Relaxed structures: amorphous Ge48Te32Se20

A learned potential made each cell by melting and quenching, and DFT then relaxed it at 0 K.

A cell of the glass, with its volume free (48 Ge, 20 Se and 32 Te atoms), relaxed in r2SCAN+rVV10:
100
Lattice="14.2975 0 0 0 14.2975 0 0 0 14.2975" pbc="T T T"
Ge 4.886 2.837 0.093
Se 12.645 1.722 0.262
Te 12.609 9.07 0.527
Te 8.502 1.467 0.584
Te 2.152 7.163 0.933
Te 5.27 13.153 0.973
Ge 8.289 12.847 1.265
Ge 3.439 9.382 1.366
Ge 10.86 0.892 1.51
Ge 2.586 13.44 1.462
Ge 10.456 7.224 1.73
Se 10.887 12.788 1.793
Se 1.731 11.069 2.044
Se 7.438 10.479 2.096
Ge 6.19 5.962 2.169
Te 8.777 5.003 2.299
Ge 0.217 8.244 2.493
Te 5.021 2.526 2.737
Te 13.341 5.794 3.131
Ge 8.936 8.85 3.157
Se 1.099 2.368 3.388
Ge 3.048 0.85 3.484
Ge 8.186 1.976 3.477
Ge 4.777 9.291 3.492
Ge 6.758 7.794 3.697
Se 13.884 13.491 3.847
Te 11.023 1.869 3.915
Ge 4.441 5.057 3.996
Ge 1.474 4.811 4.223
Te 7.906 13.632 4.236
Ge 10.731 13.295 4.345
Te 12.755 9.99 4.454
Te 4.616 11.675 4.546
Ge 2.09 10.862 4.6
Te 2.698 8.273 4.781
Ge 14.076 1.241 5.28
Se 6.585 5.955 5.284
Te 9.873 10.074 5.364
Ge 12.972 6.104 5.771
Ge 0.01 12.019 5.754
Ge 3.617 1.141 5.931
Te 10.521 5.258 6.095
Se 7.966 2.786 6.384
Se 0.457 4.739 6.512
Te 3.89 3.654 6.634
Ge 13.184 8.478 6.583
Te 7.092 9.515 6.706
Se 1.603 0.34 6.865
Ge 8.117 0.366 6.856
Te 5.435 14.078 7.41
Se 1.051 8.852 7.599
Ge 6.819 6.779 7.699
Ge 6.366 3.851 7.92
Te 11.416 12.273 7.865
Se 4.415 7.041 8.021
Te 11.818 1.883 8.294
Ge 12.007 9.801 8.38
Ge 11.054 4.45 8.525
Te 4.069 10.908 9.026
Ge 8.04 9.826 9.075
Ge 5.517 1.725 9.301
Se 12.75 5.925 9.265
Se 7.927 12.214 9.349
Ge 9.232 1.488 9.407
Ge 14.252 9.937 9.434
Te 0.78 12.492 9.387
Ge 4.364 8.478 9.93
Te 10.255 8.741 9.951
Te 2.922 1.677 10.115
Te 1.987 5.539 10.085
Te 9.121 4.175 10.223
Ge 10.333 12.051 10.5
Ge 13.979 4.245 10.631
Te 6.843 8.426 10.913
Ge 12.358 1.507 10.99
Se 5.66 4.513 11.208
Ge 2.621 11.523 11.203
Se 10.257 0.236 11.352
Ge 6.492 12.095 11.42
Ge 13.703 13.636 11.361
Te 6.81 0.658 11.466
Ge 3.355 3.928 11.535
Te 0.609 8.661 11.64
Ge 3.198 13.957 11.868
Ge 3.186 7.676 12.061
Se 12.501 11.852 12.391
Ge 11.927 7.501 12.644
Ge 11.381 3.133 12.924
Te 8.626 11.55 13.055
Te 13.252 5.117 13.214
Te 1.058 0.063 13.311
Ge 4.925 0.57 13.346
Te 4.436 10.05 13.34
Ge 6.564 4.494 13.455
Ge 0.151 10.705 13.481
Se 9.574 7.116 13.666
Se 2.724 3.751 13.809
Ge 9.15 4.501 13.951
Ge 7.249 9.337 14.012
Se 5.664 6.57 14.208

A cell of the glass, with its volume free (48 Ge, 20 Se and 32 Te atoms), relaxed in r2SCAN+rVV10:
100
Lattice="14.3136 0 0 0 14.3136 0 0 0 14.3136" pbc="T T T"
Ge 8.72 9.707 0.014
Te 6.633 8.111 0.245
Ge 14.266 11.442 0.316
Ge 11.625 4.45 0.353
Ge 3.11 4.692 0.353
Te 2.268 12.8 0.537
Te 5.98 12.57 0.723
Ge 4.63 0.772 1.34
Te 0.5 5.146 1.371
Ge 7.572 5.722 1.351
Te 3.096 9.463 1.483
Se 6.7 2.191 1.587
Ge 3.853 6.884 1.573
Te 12.29 8.187 1.816
Te 13.828 1.383 2.054
Ge 12.517 13.442 2.116
Te 8.803 11.037 2.252
Ge 8.913 0.518 2.628
Se 13.967 11.621 2.699
Te 10.158 2.928 3.057
Se 5.641 5.989 3.073
Ge 1.545 14.272 3.056
Ge 2.022 6.424 3.171
Ge 10.32 9.139 3.261
Te 3.252 2.132 3.519
Se 8.961 7.237 3.813
Ge 6.61 8.217 3.916
Te 10.975 13.491 4.185
Ge 2.311 4.385 4.518
Ge 12.016 1.726 4.609
Te 0.416 7.818 4.667
Te 7.242 0.12 4.807
Te 7.936 4 5.074
Ge 1.106 10.479 5.14
Se 11.377 10.018 5.205
Se 3.596 10.56 5.269
Te 14.187 4.048 5.435
Te 0.431 13.761 5.776
Se 7.705 10.724 5.984
Ge 3.806 4.378 6.484
Ge 3.331 7.771 6.471
Ge 8.769 12.986 6.544
Se 11.927 6.636 6.597
Ge 0.724 1.944 6.673
Te 6.165 7.596 6.664
Ge 7.877 1.94 6.792
Ge 6.188 4.945 6.751
Ge 9.637 9.423 6.777
Se 10.491 1.956 6.864
Ge 9.357 6.881 6.904
Se 4.26 0.274 7.146
Ge 12.566 12.458 7.082
Ge 3.055 2.296 7.488
Ge 0.595 9.739 7.576
Ge 3.948 11.145 7.604
Ge 2.155 13.065 8.04
Ge 11.788 0.343 8.202
Se 2.899 5.807 8.185
Ge 13.196 7.967 8.256
Ge 6.491 10.752 8.314
Ge 11.804 4.948 8.543
Se 2.788 9.148 8.576
Se 13.666 1.966 8.69
Se 10.264 10.678 8.736
Se 7.331 13.098 8.667
Te 6.724 4.254 9.194
Te 14.134 11.615 9.262
Ge 5.484 0.547 9.405
Se 13.92 6.025 9.495
Ge 1.249 0.621 9.73
Te 9.756 6.685 9.677
Ge 11.344 8.773 9.712
Te 2.96 2.629 10.086
Ge 4.475 5.426 10.201
Te 5.501 8.024 10.502
Te 11.058 0.161 10.66
Te 4.131 12.698 10.673
Ge 10.698 2.827 11.07
Se 0.378 14.273 11.849
Ge 12.584 6.257 11.853
Te 12.208 9.655 12.012
Se 1.92 9.856 11.954
Ge 7.481 7.036 12.1
Te 8.066 11.084 12.136
Se 7.213 0.673 12.165
Te 13.107 3.612 12.312
Te 2.382 6.049 12.42
Ge 2.635 14.014 12.578
Ge 3.966 8.662 12.731
Ge 5.356 11.123 12.804
Te 6.219 4.744 13.229
Te 3.653 1.964 13.388
Se 10.114 6.152 13.447
Ge 0.169 6.9 13.634
Te 10.136 2.343 13.713
Ge 7.51 2.462 13.671
Ge 8.31 13.394 13.817
Ge 10.819 8.394 13.97
Ge 1.03 9.229 14.078
Te 11.892 12.583 14.051

A cell of the glass, with its volume free (48 Ge, 20 Se and 32 Te atoms), relaxed in r2SCAN+rVV10:
100
Lattice="14.3071 0 0 0 14.3071 0 0 0 14.3071" pbc="T T T"
Te 6.355 5.405 0.122
Ge 12.981 14.004 0.264
Te 9.412 12.56 0.488
Ge 6.705 9.526 0.591
Ge 6.307 1.856 0.678
Te 10.412 8.987 0.833
Te 3.998 9.4 0.785
Ge 0.071 6.44 1.012
Ge 10.776 6.434 1.349
Te 5.181 13.691 1.281
Se 10.858 2.928 1.66
Ge 13.009 9.724 1.709
Te 2.417 5.849 2.076
Ge 12.368 1.154 2.234
Te 8.441 5.801 2.332
Ge 2.189 14.182 2.473
Se 1.437 11.744 2.637
Ge 9.425 12.965 3.038
Te 12.732 6.301 3.103
Ge 3.813 10.883 3.138
Te 6.999 10.063 3.273
Te 0.305 2.005 3.355
Ge 9.446 9.155 3.423
Te 7.836 2.213 3.522
Ge 1.304 7.865 3.866
Se 11.019 0.309 3.96
Te 10.914 11.2 4.209
Ge 7.448 13.922 4.203
Te 5.331 5.51 4.251
Ge 5.037 13.182 4.294
Te 4.021 1.373 4.764
Te 10.255 5.182 4.979
Se 2.866 9.466 5.014
Ge 5.926 3.114 5.158
Ge 9.658 7.634 5.511
Se 1.447 6.033 5.611
Se 14.029 13.179 5.713
Ge 0.165 1.215 5.965
Ge 9.162 2.203 5.985
Te 13.344 9.337 6.206
Ge 3.815 6.282 6.263
Te 8.628 13.867 6.581
Te 12.101 2.359 6.769
Te 7.358 7.63 6.764
Te 5.402 11.936 6.782
Ge 2.649 12.7 6.751
Ge 12.136 5.168 6.957
Ge 4.331 8.674 7.001
Ge 2.203 2.265 7.332
Ge 11.135 8.532 7.335
Te 7.19 3.328 7.392
Ge 12.221 13.049 7.407
Ge 0.317 6.817 7.796
Se 9.832 10.569 7.915
Se 4.05 4.595 7.953
Ge 6.238 14.302 7.985
Ge 13.568 11.05 8.23
Se 3.024 0.183 8.49
Se 10.297 5.144 8.616
Ge 1.699 11.199 8.595
Te 2.26 8.623 8.796
Ge 7.953 9.214 8.769
Ge 1.875 5.126 9.075
Se 0.837 3.008 9.31
Ge 5.809 10.452 9.405
Ge 12.13 2.053 9.452
Te 13.448 14.074 9.579
Te 9.598 1.393 9.725
Ge 4.917 7.022 9.809
Ge 11.53 7.927 9.76
Te 7.218 12.732 10.076
Ge 10.66 11.58 10.292
Se 5.011 2.431 10.407
Ge 11.716 4.45 10.401
Se 6.841 5.479 10.427
Se 12.757 10.029 10.355
Ge 9.21 8.19 10.693
Ge 1.807 0.121 10.779
Se 13.115 6.4 10.752
Te 2.278 11.801 11.084
Te 2.932 5.879 11.434
Te 5.641 8.919 11.738
Ge 4.041 0.849 11.935
Se 9.423 10.239 11.911
Ge 9.797 14.094 11.895
Ge 5.11 4.269 11.994
Ge 7.595 6.977 12.226
Te 9.925 4.259 12.3
Ge 6.168 13.693 12.378
Te 11.893 1.159 12.749
Se 7.653 1.218 12.866
Te 3.847 2.635 13.93
Se 13.884 4.559 13.857
Se 13.065 11.601 14.147
Te 1.225 0.177 14.208
Ge 3.923 6.82 14.246
Se 0.001 8.546 14.171
Ge 6.8 12.046 14.239
Ge 11.547 4.536 14.296
Ge 1.37 11.589 14.297

A cell of the glass, with its volume free (48 Ge, 20 Se and 32 Te atoms), relaxed in r2SCAN+rVV10:
100
Lattice="14.2272 0 0 0 14.2272 0 0 0 14.2272" pbc="T T T"
Te 3.879 0.338 0.08
Ge 2.386 2.693 0.124
Ge 5.539 10.679 0.057
Ge 10.831 0.101 0.331
Ge 8.421 0.656 0.415
Ge 12.957 8.168 0.369
Ge 4.372 6.496 0.46
Se 0.05 13.167 0.453
Ge 10.8 11.79 0.595
Ge 8.511 4.526 1.035
Ge 12.322 1.95 1.151
Ge 0.479 1.198 1.395
Se 8.674 11.166 1.419
Se 5.319 8.608 1.548
Te 5.774 4.492 1.748
Ge 9.707 8.96 1.876
Te 12.252 10.214 2.194
Te 6.752 0.671 2.327
Ge 2.998 6.245 2.734
Se 1.259 8.095 2.745
Te 1.004 4.425 3.187
Te 5.603 11.924 3.151
Se 9.227 3.478 3.305
Te 11.792 6.157 3.334
Se 1.98 11.765 3.314
Ge 11.358 2.2 3.446
Ge 13.876 12.601 3.402
Te 3.784 1.558 3.548
Te 7.991 6.979 3.794
Ge 4.633 9.576 3.756
Te 10.396 13.964 3.838
Se 0.077 0.855 3.858
Ge 14.162 6.643 4.191
Ge 8.126 1.454 4.436
Ge 6.046 5.038 4.437
Ge 10.369 8.219 4.525
Ge 3.74 13.201 4.62
Ge 2.256 9.624 4.76
Se 4.066 6.416 4.925
Ge 6.664 8.89 5.065
Ge 1.796 2.422 5.165
Ge 5.598 2.387 5.411
Te 8.385 10.803 5.384
Ge 11.884 2.221 5.919
Te 13.176 11.588 5.89
Ge 11.792 13.916 6.537
Te 5.893 14.063 6.575
Te 0.514 7.211 6.67
Te 13.847 3.629 6.945
Se 10.589 7.639 6.992
Te 2.082 0.11 7.134
Te 9.86 3.46 7.085
Te 4.156 10.384 7.198
Te 4.006 3.426 7.32
Ge 8.084 1.332 7.367
Ge 6.015 8.22 7.41
Ge 9.795 10.048 7.547
Te 7.31 5.72 7.556
Ge 0.734 12.09 7.86
Ge 12.73 8.637 7.952
Te 9.674 13.566 8.082
Ge 4.409 0.972 8.612
Ge 11.873 4.731 8.621
Ge 0.45 1.616 8.828
Ge 2.067 9.889 8.84
Te 7.72 9.303 9.131
Te 13.126 13.66 9.062
Ge 8.963 6.832 9.48
Se 1.451 4.681 9.791
Ge 5.94 4.663 9.753
Te 7.206 2.066 9.852
Te 5.405 12.473 10.046
Te 4.309 7.484 10.103
Se 12.392 2.975 10.219
Te 12.56 7.078 10.264
Ge 2.358 2.411 10.555
Se 10.439 11.189 10.746
Ge 3.076 11.443 10.674
Ge 9.193 13.347 10.965
Se 1.626 13.333 11.149
Ge 0.489 8.467 11.229
Ge 2.855 5.747 11.395
Se 7.63 5.795 11.426
Ge 5.47 0.488 11.633
Ge 13.765 4.493 11.741
Ge 10.106 2.933 11.884
Se 11.005 0.495 12.139
Te 4.36 3.846 12.316
Ge 5.87 7.306 12.425
Se 0.725 2.227 12.496
Se 6.829 9.487 12.544
Ge 11.16 10.397 12.804
Se 13.571 10.042 12.908
Te 7.31 13.154 13.009
Se 3.002 10.698 13.104
Te 1.318 6.774 13.245
Ge 2.085 12.939 13.434
Se 7.955 2.721 13.538
Te 10.373 7.977 13.5
Te 11.671 4.03 13.962

A cell of the glass, with its volume free (48 Ge, 20 Se and 32 Te atoms), relaxed in r2SCAN+rVV10:
100
Lattice="14.2197 0 0 0 14.2197 0 0 0 14.2197" pbc="T T T"
Se 6.292 3.778 0.35
Ge 5.544 12.57 0.408
Ge 3.843 4.19 0.519
Ge 10.59 14.202 0.537
Te 10.998 4.618 0.587
Te 4.398 6.848 0.893
Se 1.659 9.609 0.861
Ge 1.304 13.745 0.917
Se 5.418 10.189 1.038
Se 0.79 5.638 1.156
Ge 9.898 7.277 1.198
Se 13.207 12.017 1.39
Ge 6.068 1.703 1.639
Se 7.886 13.233 1.571
Ge 13.641 9.432 2.014
Te 10.389 9.926 2.429
Te 3.144 12.565 2.641
Te 7.523 6.933 2.721
Se 10.538 1.76 2.843
Te 0.365 1.349 2.877
Ge 8.157 2.432 3.167
Ge 9.211 12.159 3.203
Ge 13.158 13.322 3.36
Te 4.115 2.599 3.545
Ge 0.081 7.332 3.841
Ge 8.681 4.879 3.908
Te 11.162 5.898 3.993
Ge 10.845 13.877 4.016
Ge 2.616 0.44 4.119
Te 2.606 8.61 4.207
Ge 9.073 8.604 4.437
Ge 5.4 10.195 4.473
Te 0.813 4.971 5.142
Te 7.943 11.119 5.231
Te 0.006 12.244 5.456
Te 7.565 1.356 5.561
Ge 12.567 3.701 5.561
Te 13.089 8.788 5.832
Ge 5.462 3.099 5.925
Ge 3.94 6.834 5.911
Se 6.044 8.306 6.104
Se 8.094 5.147 6.215
Te 4.142 11.791 6.325
Ge 11.287 7.035 6.435
Ge 1.97 10.099 6.443
Se 10.676 14.092 6.355
Ge 2.287 14.151 6.642
Ge 9.46 3.112 6.691
Te 0.048 1.682 6.919
Ge 10.628 10.819 7.07
Se 4.124 1.555 7.428
Ge 12.861 13.62 7.428
Ge 0.321 6.281 7.54
Se 9.77 8.449 7.748
Te 11.996 5.023 8.007
Te 2.973 8.061 8.216
Ge 5.327 9.638 8.182
Ge 5.671 13.931 8.239
Te 1.834 4.441 8.923
Ge 7.752 6.175 8.897
Te 8.825 11.761 8.916
Se 5.562 4.905 9.065
Te 12.753 10.928 9.132
Ge 8.898 2.741 9.195
Ge 13.844 2.951 9.338
Te 10.949 1.166 9.873
Ge 2.037 11.52 9.859
Se 6.76 8.282 9.953
Te 13.207 8.268 9.992
Te 3.609 13.703 10.092
Te 6.866 1.338 10.253
Ge 10.514 7.919 10.254
Ge 4.683 6.9 10.367
Ge 10.455 10.52 10.523
Se 0.814 1.438 10.928
Te 8.912 4.671 11.056
Ge 1.698 6.107 11.176
Ge 6.181 3.902 11.408
Te 3.296 9.608 11.431
Ge 9.13 13.91 11.426
Ge 13.126 14.131 11.6
Se 13.566 5.235 11.817
Te 6.83 11.674 12.119
Se 3.167 4.25 12.188
Te 0.856 12.232 12.276
Ge 11.07 2.779 12.504
Ge 0.652 9.294 12.743
Ge 3.584 12.951 12.728
Ge 6.047 7.096 12.807
Te 10.799 11.817 12.829
Ge 5.487 9.569 12.942
Ge 1.198 2.851 13.035
Te 8.638 8.028 13.17
Se 9.081 1.428 13.39
Se 12.721 1.154 13.74
Te 3.252 1.134 13.925
Ge 13.078 5.999 14.028
Ge 2.008 7.307 14.01
Se 12.478 8.353 14.103
Ge 8.54 10.76 14.179

A cell of the glass, with its volume free (48 Ge, 20 Se and 32 Te atoms), relaxed in r2SCAN+rVV10:
100
Lattice="14.2201 0 0 0 14.2201 0 0 0 14.2201" pbc="T T T"
Ge 6.117 11.341 0.032
Te 4.089 0.676 0.156
Ge 8.354 10.013 0.187
Te 5.077 5.739 0.31
Te 13.077 11.044 0.343
Te 8.361 7.389 0.647
Ge 9.885 3.671 0.821
Ge 1.366 10.459 1.068
Ge 3.909 8.053 1.271
Te 7.777 13.195 1.347
Te 11.007 1.262 1.761
Ge 6.047 0.843 1.936
Se 13.338 4.322 2.058
Ge 1.286 8.033 2.168
Se 2.78 3.307 2.36
Se 5.505 9.6 2.411
Te 9.642 10.431 2.53
Te 2.259 12.483 2.484
Ge 4.858 4.551 2.585
Se 8.692 4.286 2.918
Ge 1.214 5.306 2.928
Ge 11.53 6.182 2.933
Ge 6.735 3.012 3.031
Se 12.926 8.193 2.996
Ge 9.209 7.794 3.179
Ge 12.434 2.72 3.789
Ge 7.669 11.919 3.77
Se 0.26 1.185 3.933
Se 5.043 0.129 4.025
Se 4.597 6.326 4.146
Ge 6.872 7.412 4.351
Ge 4.455 10.745 4.357
Te 12.648 11.54 4.469
Se 9.488 13.672 4.46
Ge 2.501 2.278 4.731
Ge 1.05 11.615 4.668
Te 2.203 9.307 5.043
Ge 6.365 1.819 5.15
Te 1.019 4.494 5.524
Ge 13.737 7.562 5.469
Se 11.839 5.792 5.572
Ge 11.661 14.093 5.947
Ge 8.373 0.785 6.098
Te 6.279 9.356 6.065
Te 7.688 5.624 6.199
Se 9.999 9.201 6.157
Ge 14.045 0.743 6.33
Ge 12.406 9.644 6.372
Ge 9.942 6.846 6.596
Te 1.781 13.202 6.62
Te 10.37 2.231 6.858
Te 5.01 2.956 7.019
Ge 2.66 6.044 7.155
Ge 5.681 7.402 7.935
Te 5.328 12.805 7.895
Ge 0.796 2.62 8.003
Se 0.638 7.237 8.064
Ge 11.219 12.947 8.123
Ge 7.753 13.733 8.108
Se 9.113 11.809 8.288
Ge 3.797 0.904 8.427
Se 12.961 3.971 8.525
Te 12.903 11.043 8.612
Te 3.613 9.025 8.881
Se 2.459 4.301 9.014
Ge 9.813 6.663 9.052
Te 7.8 8.312 9.675
Ge 10.788 0.614 9.794
Se 9.347 4.509 9.891
Te 8.251 1.215 10.036
Ge 0.529 5.708 10.019
Te 12.034 7.609 9.991
Se 0.287 1.046 10.054
Ge 5.275 10.947 10.115
Ge 12.487 2.396 10.229
Te 5.18 5.452 10.547
Se 5.009 1.661 10.56
Ge 3.071 7.245 10.894
Te 3.103 12.421 11.142
Se 0.739 9.652 11.352
Ge 6.897 6.964 11.918
Te 7.169 12.546 11.954
Ge 2.019 1.479 12.064
Ge 8.823 5.295 12.149
Ge 5.056 14.007 12.071
Te 9.875 10.382 12.313
Ge 13.664 12.648 12.348
Te 11.071 13.754 12.318
Ge 11.189 8.114 12.377
Te 12.428 3.708 12.487
Se 1.982 3.836 12.538
Ge 4.466 3.709 12.631
Te 4.504 8.887 12.81
Ge 2.389 10.487 12.926
Ge 13.455 8.844 13.079
Te 8.043 2.989 13.24
Ge 12.26 1.434 13.711
Ge 10.594 6.17 13.867
Te 0.647 6.892 13.989
Te 0.378 0.418 14.102
